Relaxed surfaces of Fe2LuCrO6 (R3)

Miller indices refer to the conventional cell with roughly a = 5.2 Å, c = 14.0 Å. A slab's termination, or an adsorbate's site, needn't be the most stable one. Unless it was free, the lattice is the bulk crystal's, which may come from another functional.

A (0001) slab (3 Cr, 6 Fe, 3 Lu and 18 O atoms, net moment 9 μB), relaxed in r2SCAN+U with the first 10 atoms held:
30
Lattice="5.1894 0 0 -2.5947 4.4942 0 0 0 28.3964" pbc="T T F"
Lu 0 2.996 12.271
O 1.489 0.162 13.051
O 4.305 1.209 13.051
O 1.99 3.124 13.051
Fe 2.595 1.498 13.959
Cr 0 0 14.359
O 3.392 0.081 15.299
O 0.969 1.516 15.299
O 3.423 2.897 15.299
Fe 0 2.996 16.125
O 2.04 0.082 8.395
O 4.099 1.725 8.395
O 1.646 2.687 8.395
Lu 0 0 8.652
Fe 0 2.996 9.251
Cr 2.595 1.498 9.575
O 0.747 1.495 10.595
O -1.674 3.1 10.595
O 0.927 4.394 10.595
Fe 0 0 11.597
Lu 2.595 1.498 16.925
O -0.607 1.598 17.706
O 1.514 3.169 17.706
O -0.907 4.221 17.706
Fe 0 0 18.799
Cr 0 2.996 18.961
O 0.824 1.485 19.923
O -1.721 3.038 19.923
O 0.896 4.465 19.923
Fe 2.595 1.498 20.33

A (01-12) slab (3 Cr, 6 Fe, 3 Lu and 18 O atoms, net moment 9 μB), relaxed in r2SCAN+U with the first 10 atoms held:
30
Lattice="5.1894 0 0 0 5.5325 0 0 0 25.167" pbc="T T F"
O 3.423 1.222 11.398
O 4.305 3.951 11.601
Fe 0 1.971 11.763
Fe 2.595 4.871 11.849
O 1.489 3.384 12.481
O 0.969 0.474 12.56
Cr 0 4.396 13.325
Lu 2.595 1.83 13.454
O 4.585 2.554 13.769
O 3.392 5.23 13.765
O 0.862 3.545 7.743
O 1.683 0.763 7.822
Fe 2.43 4.471 8.114
Fe 0.149 1.808 8.16
O 4.09 0.319 8.591
O 3.566 2.946 8.717
Cr 2.626 1.311 9.483
Lu 5.111 4.301 9.65
O 0.808 2.106 10.006
O 1.984 4.986 9.993
O 0.802 4.366 15.18
O 1.678 1.506 15.323
Fe 2.614 5.061 15.587
Fe 5.132 2.396 15.665
O 4.073 0.898 16.312
O 3.531 3.541 16.369
Cr 2.461 1.926 16.979
Lu 0.099 4.828 17.201
O 0.816 2.827 17.44
O 1.946 0.175 17.529

A (10-17) slab (6 Cr, 12 Fe, 6 Lu and 36 O atoms, net moment 18 μB), relaxed in r2SCAN+U with the first 24 atoms held:
60
Lattice="5.1894 0 0 -2.5947 11.4716 0 0 0 26.0634" pbc="T T F"
Lu 0 2.056 11.143
O -0.885 4.006 11.155
Fe 2.595 0.364 11.264
O 0.798 10.056 11.38
O 1.489 4.963 11.579
Fe 0 8.218 12.03
O 0.828 0.119 12.06
O -0.604 6.364 12.201
Cr 2.595 9.75 12.272
O 3.564 1.382 12.62
Lu 2.595 6.164 12.965
O 1.71 8.115 12.977
Fe 0 4.472 13.086
O 0.798 2.693 13.202
O -1.106 9.071 13.401
Fe 0 0.855 13.852
O 3.423 4.227 13.882
O 1.99 10.472 14.023
Cr 2.595 2.386 14.094
O 0.969 5.49 14.442
O 1.71 0.751 14.799
Lu 0 10.273 14.788
Fe 2.595 8.58 14.909
O 3.392 6.801 15.024
O 0.792 1.51 7.77
O 0.781 11.026 7.789
Fe 0.04 3.182 8.043
O 3.445 3.068 8.359
O 2.999 9.187 8.409
Fe 2.513 11.264 8.448
Cr 2.552 1.279 8.71
O 0.85 4.537 8.99
Lu -0.131 9.495 9.146
O 3.416 5.989 9.582
Fe 2.623 7.693 9.582
O -1.044 11.334 9.591
O 4.074 0.784 9.855
Fe 2.591 4.18 9.988
O 0.769 7.536 10.029
O 1.964 2.294 10.317
Cr -0.017 5.614 10.443
O -1.608 8.705 10.901
O 4.11 1.76 15.24
Fe 2.584 4.906 15.684
O 0.978 8.272 15.901
O 1.897 3.062 15.955
Cr 0.022 6.36 16.056
O -1.588 9.362 16.341
O -0.904 4.759 16.585
Fe 2.445 1.249 16.682
Lu -0.141 2.819 16.813
O 0.61 10.884 16.77
O 1.605 5.85 17.056
Fe 0.048 9.099 17.458
O 0.867 0.887 17.631
Lu 2.559 7.636 17.617
O -0.576 7.357 17.831
Cr 2.003 11.326 17.966
O 3.729 1.581 18.058
O 1.661 9.413 18.528

A (10-14) slab (8 Cr, 16 Fe, 8 Lu and 48 O atoms, net moment 24 μB), relaxed in r2SCAN+U with the first 36 atoms held:
80
Lattice="7.5855 0 0 0 10.3788 0 0 0 26.2625" pbc="T T F"
O 7.037 0.604 11.165
O 7.037 5.794 11.165
O 3.233 4.392 11.255
O 3.233 9.581 11.255
Fe 1.292 0 11.445
Fe 1.292 5.189 11.445
Fe 4.988 0 11.57
Fe 4.988 5.189 11.57
Lu 6.66 2.595 11.86
Lu 6.66 7.784 11.86
Cr 2.721 2.595 12.047
Cr 2.721 7.784 12.047
O 4.559 1.767 12.284
O 0.965 3.48 12.339
O 4.559 6.956 12.284
O 0.965 8.669 12.339
O 1.792 1.106 12.981
O 1.792 6.295 12.981
O 5.65 4.221 13.131
O 5.65 9.41 13.131
O 3.002 3.199 13.921
O 3.002 8.388 13.921
O 6.783 1.797 14.011
O 6.783 6.986 14.011
Fe 4.843 2.595 14.201
Fe 4.843 7.784 14.201
Fe 0.953 2.595 14.326
Fe 0.953 7.784 14.326
Lu 2.625 0 14.615
Lu 2.625 5.189 14.615
Cr 6.271 0 14.803
Cr 6.271 5.189 14.803
O 0.524 4.361 15.04
O 0.524 9.551 15.04
O 4.515 0.885 15.095
O 4.515 6.074 15.095
O 5.432 9.559 7.866
O 3.879 3.421 8.106
O 7.018 1.77 8.399
O 3.154 8.048 8.351
O 7.278 7.015 8.478
Fe 5.299 7.885 8.609
Fe 5.313 2.556 8.795
Fe 1.35 7.796 8.961
Lu 3.157 5.064 9.127
Lu 3.233 10.109 9.103
Fe 0.974 2.521 9.191
Cr 6.584 0.006 9.263
O 1.016 4.477 9.328
Cr 6.813 5.368 9.348
O 5.011 6.099 9.385
O 0.983 9.618 9.355
O 4.898 0.939 9.697
O 5.892 3.773 10.174
O 2.164 1.544 10.308
O 5.752 8.869 10.255
O 2.041 6.772 10.417
O 5.42 3.647 15.708
O 5.411 8.85 15.7
O 1.621 1.619 15.838
O 1.698 6.86 15.834
O 6.645 5.909 16.61
O 2.711 4.376 16.694
O 2.795 9.551 16.724
O 6.415 0.547 16.821
Fe 4.417 0.194 16.942
Fe 0.834 5.096 17.015
Fe 0.807 10.371 17.094
Fe 4.342 5.303 17.193
Lu 6.173 7.765 17.328
Cr 2.143 2.49 17.503
Cr 2.209 7.653 17.487
Lu 6.01 2.774 17.593
O 3.979 1.785 17.715
O 4.051 7.217 17.682
O 0.517 8.586 17.729
O 0.453 3.445 17.764
O 1.562 6.331 18.349
O 1.348 1.085 18.425
O 5.111 4.387 18.506
